Relaxed structures: Rh(111) on HfO2(101) (tetragonal zirconia structure)

The metal film is strained to fit the substrate, and the learned potential PET-MAD placed it. DFT then relaxed the substrate's upper half and the film's two nearest planes, with the rest of the film rigid.

The substrate's slab alone (12 Hf and 24 O atoms), relaxed in r2SCAN+rVV10:
36
Lattice="0 -7.1372 0 6.2853 -3.5686 0 0 0 27.1768" pbc="T T F"
O 5.249 -9.108 5.5
O 5.249 -5.54 5.5
O 1.784 -7.182 5.749
O 1.784 -3.613 5.749
Hf 4.037 -7.074 6.448
Hf 0.816 -5.418 6.359
Hf 4.037 -3.506 6.448
Hf 0.816 -1.849 6.359
O 3.204 -8.916 7.045
O 3.204 -5.347 7.045
O 5.906 -7.262 7.266
O 5.906 -3.693 7.266
O 1.049 -5.47 8.417
O 1.049 -1.901 8.417
O 3.783 -7.137 8.719
O 3.783 -3.569 8.719
Hf 6.078 -7.137 9.303
Hf 2.936 -5.353 9.303
Hf 6.078 -3.569 9.303
Hf 2.936 -1.784 9.303
O 5.194 -8.93 9.907
O 5.192 -5.363 9.907
O 1.676 -7.24 10.182
O 1.678 -3.667 10.179
O 3.079 -5.447 11.342
O 3.086 -1.881 11.344
O 5.828 -7.148 11.559
O 5.817 -3.58 11.56
Hf 4.955 -8.894 12.151
Hf 1.891 -7.192 12.243
Hf 4.955 -5.334 12.152
Hf 1.893 -3.625 12.243
O 0.942 -5.397 12.865
O 0.945 -1.826 12.863
O 3.783 -7.255 13.072
O 3.767 -3.699 13.085

The substrate's slab alone (12 Hf and 24 O atoms), relaxed in r2SCAN+rVV10:
36
Lattice="0 -7.1372 0 6.2853 -3.5686 0 0 0 27.1768" pbc="T T F"
O 5.249 -9.108 5.5
O 5.249 -5.54 5.5
O 1.784 -7.182 5.749
O 1.784 -3.613 5.749
Hf 4.037 -7.074 6.448
Hf 0.816 -5.418 6.359
Hf 4.037 -3.506 6.448
Hf 0.816 -1.849 6.359
O 3.204 -8.916 7.045
O 3.204 -5.347 7.045
O 5.906 -7.262 7.266
O 5.906 -3.693 7.266
O 1.049 -5.47 8.417
O 1.049 -1.901 8.417
O 3.783 -7.137 8.719
O 3.783 -3.569 8.719
Hf 6.078 -7.137 9.303
Hf 2.936 -5.353 9.303
Hf 6.078 -3.569 9.303
Hf 2.936 -1.784 9.303
O 5.194 -8.926 9.901
O 5.194 -5.357 9.901
O 1.674 -7.254 10.186
O 1.674 -3.685 10.186
O 3.089 -5.475 11.343
O 3.089 -1.906 11.343
O 5.811 -7.138 11.558
O 5.811 -3.57 11.558
Hf 4.963 -8.871 12.152
Hf 1.898 -7.2 12.246
Hf 4.963 -5.303 12.152
Hf 1.898 -3.631 12.246
O 0.933 -5.398 12.861
O 0.933 -1.83 12.861
O 3.761 -7.31 13.096
O 3.761 -3.742 13.096

The strained film alone (28 Rh atoms), relaxed in r2SCAN+rVV10:
28
Lattice="0 -7.1372 0 6.2853 -3.5686 0 0 0 27.1768" pbc="T T F"
Rh 4.295 -8.445 15.26
Rh 1.601 -7.935 15.26
Rh 6.09 -6.406 15.26
Rh 3.397 -5.896 15.26
Rh 0.703 -5.386 15.26
Rh 5.192 -3.857 15.26
Rh 2.499 -3.347 15.26
Rh 5.785 -7.944 17.396
Rh 3.092 -7.434 17.396
Rh 0.398 -6.924 17.396
Rh 4.887 -5.395 17.396
Rh 2.194 -4.885 17.396
Rh 3.989 -2.846 17.396
Rh 1.296 -2.336 17.396
Rh 5.483 -9.482 19.518
Rh 4.585 -6.933 19.518
Rh 1.891 -6.423 19.518
Rh 3.687 -4.384 19.518
Rh 0.994 -3.874 19.518
Rh 2.789 -1.835 19.518
Rh 0.096 -1.325 19.518
Rh 4.286 -8.462 21.705
Rh 1.592 -7.953 21.705
Rh 6.082 -6.423 21.705
Rh 3.388 -5.913 21.705
Rh 0.694 -5.403 21.705
Rh 5.184 -3.874 21.705
Rh 2.49 -3.364 21.705
